Relaxed structures from a DFT study of the reaction Cl* + H* → HCl(g) (recombinative desorption) at an atom of a step's edge and the lower terrace's nearest (C-Cl and Si-H) on otherwise H-covered 4H-SiC(0001) with bilayer steps

They can include metastable forms and reference structures, such as a clean host or a free molecule. Learned potentials proposed many of the starting structures, and made any amorphous part.

A slab (C80ClH63Si80), relaxed in r2SCAN+rVV10 with the first 96 atoms held:
224
Lattice="12.2996 0 0 0 21.3035 0 0 0 20" pbc="T T F"
H 0 1.775 6
H 3.075 1.775 6
H 6.15 1.775 6
H 9.225 1.775 6
H 1.537 4.438 6
H 4.612 4.438 6
H 7.687 4.438 6
H 10.762 4.438 6
H 0 7.101 6
H 3.075 7.101 6
H 6.15 7.101 6
H 9.225 7.101 6
H 1.537 9.764 6
H 4.612 9.764 6
H 7.687 9.764 6
H 10.762 9.764 6
H 0 12.427 6
H 3.075 12.427 6
H 6.15 12.427 6
H 9.225 12.427 6
H 1.537 15.09 6
H 4.612 15.09 6
H 7.687 15.09 6
H 10.762 15.09 6
H 0 17.753 6
H 3.075 17.753 6
H 6.15 17.753 6
H 9.225 17.753 6
H 1.537 20.416 6
H 4.612 20.416 6
H 7.687 20.416 6
H 10.762 20.416 6
C 0 1.775 7.08
C 3.075 1.775 7.08
C 6.15 1.775 7.08
C 9.225 1.775 7.08
C 1.537 4.438 7.08
C 4.612 4.438 7.08
C 7.687 4.438 7.08
C 10.762 4.438 7.08
C 0 7.101 7.08
C 3.075 7.101 7.08
C 6.15 7.101 7.08
C 9.225 7.101 7.08
C 1.537 9.764 7.08
C 4.612 9.764 7.08
C 7.687 9.764 7.08
C 10.762 9.764 7.08
C 0 12.427 7.08
C 3.075 12.427 7.08
C 6.15 12.427 7.08
C 9.225 12.427 7.08
C 1.537 15.09 7.08
C 4.612 15.09 7.08
C 7.687 15.09 7.08
C 10.762 15.09 7.08
C 0 17.753 7.08
C 3.075 17.753 7.08
C 6.15 17.753 7.08
C 9.225 17.753 7.08
C 1.537 20.416 7.08
C 4.612 20.416 7.08
C 7.687 20.416 7.08
C 10.762 20.416 7.08
Si 0 0 7.707
Si 3.075 0 7.707
Si 6.15 0 7.707
Si 9.225 0 7.707
Si 1.537 2.663 7.707
Si 4.612 2.663 7.707
Si 7.687 2.663 7.707
Si 10.762 2.663 7.707
Si 0 5.326 7.707
Si 3.075 5.326 7.707
Si 6.15 5.326 7.707
Si 9.225 5.326 7.707
Si 1.537 7.989 7.707
Si 4.612 7.989 7.707
Si 7.687 7.989 7.707
Si 10.762 7.989 7.707
Si 0 10.652 7.707
Si 3.075 10.652 7.707
Si 6.15 10.652 7.707
Si 9.225 10.652 7.707
Si 1.537 13.315 7.707
Si 4.612 13.315 7.707
Si 7.687 13.315 7.707
Si 10.762 13.315 7.707
Si 0 15.978 7.707
Si 3.075 15.978 7.707
Si 6.15 15.978 7.707
Si 9.225 15.978 7.707
Si 1.537 18.641 7.707
Si 4.612 18.641 7.707
Si 7.687 18.641 7.707
Si 10.762 18.641 7.707
C 0 0.004 9.545
C 3.075 0.004 9.546
C 6.15 0.004 9.546
C 9.225 0.004 9.545
C 1.538 2.646 9.578
C 4.612 2.645 9.578
C 7.687 2.646 9.578
C 10.762 2.647 9.578
C 0 5.295 9.601
C 3.076 5.293 9.599
C 6.149 5.293 9.599
C 9.225 5.295 9.601
C 1.538 7.967 9.604
C 4.612 7.976 9.619
C 7.686 7.967 9.604
C 10.762 7.967 9.603
C 0.002 10.643 9.612
C 9.223 10.643 9.612
C 3.074 10.653 9.622
C 6.151 10.653 9.622
C 1.527 13.328 9.578
C 4.612 13.323 9.598
C 7.698 13.328 9.578
C 10.762 13.32 9.595
C 3.074 15.995 9.6
C 6.151 15.995 9.6
C 9.227 15.997 9.599
C 12.298 15.997 9.599
C 1.537 18.676 9.649
C 4.612 18.675 9.649
C 7.688 18.676 9.649
C 10.762 18.677 9.649
Si 0 1.753 10.172
Si 3.075 1.752 10.172
Si 6.15 1.752 10.172
Si 9.225 1.753 10.172
Si 1.537 4.396 10.228
Si 4.612 4.395 10.228
Si 7.688 4.396 10.228
Si 10.762 4.397 10.23
Si 0 7.064 10.234
Si 3.072 7.06 10.233
Si 6.152 7.06 10.233
Si 9.225 7.064 10.234
Si 10.762 9.744 10.245
Si 0.001 12.431 10.204
Si 3.058 12.45 10.206
Si 6.166 12.45 10.206
Si 9.223 12.431 10.204
Si 1.535 15.101 10.21
Si 4.612 15.102 10.216
Si 7.69 15.101 10.21
Si 10.762 15.101 10.214
Si -0.001 17.772 10.244
Si 3.074 17.77 10.244
Si 6.15 17.771 10.244
Si 9.225 17.772 10.244
Si 1.539 9.743 10.252
Si 7.686 9.743 10.252
Si 4.612 9.765 10.255
Si 1.537 20.493 10.256
Si 4.612 20.493 10.256
Si 7.688 20.493 10.256
Si 10.762 20.494 10.255
H 0.01 12.467 11.695
H 2.974 12.54 11.679
H 6.251 12.539 11.679
H 9.214 12.467 11.695
H 1.534 15.084 11.7
H 4.613 15.098 11.706
H 7.691 15.085 11.7
H 10.762 15.093 11.704
H 0 17.737 11.736
H 3.074 17.736 11.736
H 6.151 17.736 11.736
H 9.225 17.737 11.736
C -0.001 1.58 12.047
C 3.074 1.579 12.047
C 6.15 1.58 12.047
C 9.226 1.58 12.047
C 1.535 4.28 12.115
C 4.612 4.279 12.115
C 7.69 4.281 12.115
C 10.762 4.287 12.117
C -0.001 6.985 12.121
C 3.07 6.961 12.116
C 6.155 6.961 12.116
C 9.226 6.985 12.121
C 1.544 9.621 12.129
C 7.681 9.621 12.129
C 10.762 9.631 12.121
C 4.612 9.575 12.161
Si 1.537 0.512 12.345
Si 4.612 0.512 12.346
Si 7.688 0.512 12.346
Si 10.762 0.511 12.345
H 10.762 10.644 12.547
H 1.562 10.63 12.565
H 7.663 10.63 12.565
Si 3.074 3.352 12.718
Si 6.151 3.352 12.718
Si 9.227 3.353 12.718
Si 12.298 3.353 12.718
Si 1.53 6.066 12.733
Si 4.612 6.065 12.733
Si 7.694 6.066 12.733
Si 10.762 6.078 12.734
Si 3.052 8.715 12.769
Si 6.173 8.715 12.769
Si 9.227 8.762 12.754
Si 12.298 8.762 12.754
Cl 4.612 11.117 13.157
H 1.537 21.194 13.697
H 4.612 21.194 13.697
H 7.688 21.194 13.697
H 10.763 21.192 13.696
H -0.001 3.344 14.209
H 3.074 3.345 14.208
H 6.151 3.345 14.208
H 9.225 3.344 14.209
H 1.535 6.079 14.224
H 4.613 6.083 14.223
H 7.69 6.079 14.224
H 10.762 6.086 14.226
H 9.23 8.762 14.244
H 12.294 8.762 14.244
H 3.076 8.716 14.254
H 6.149 8.716 14.254
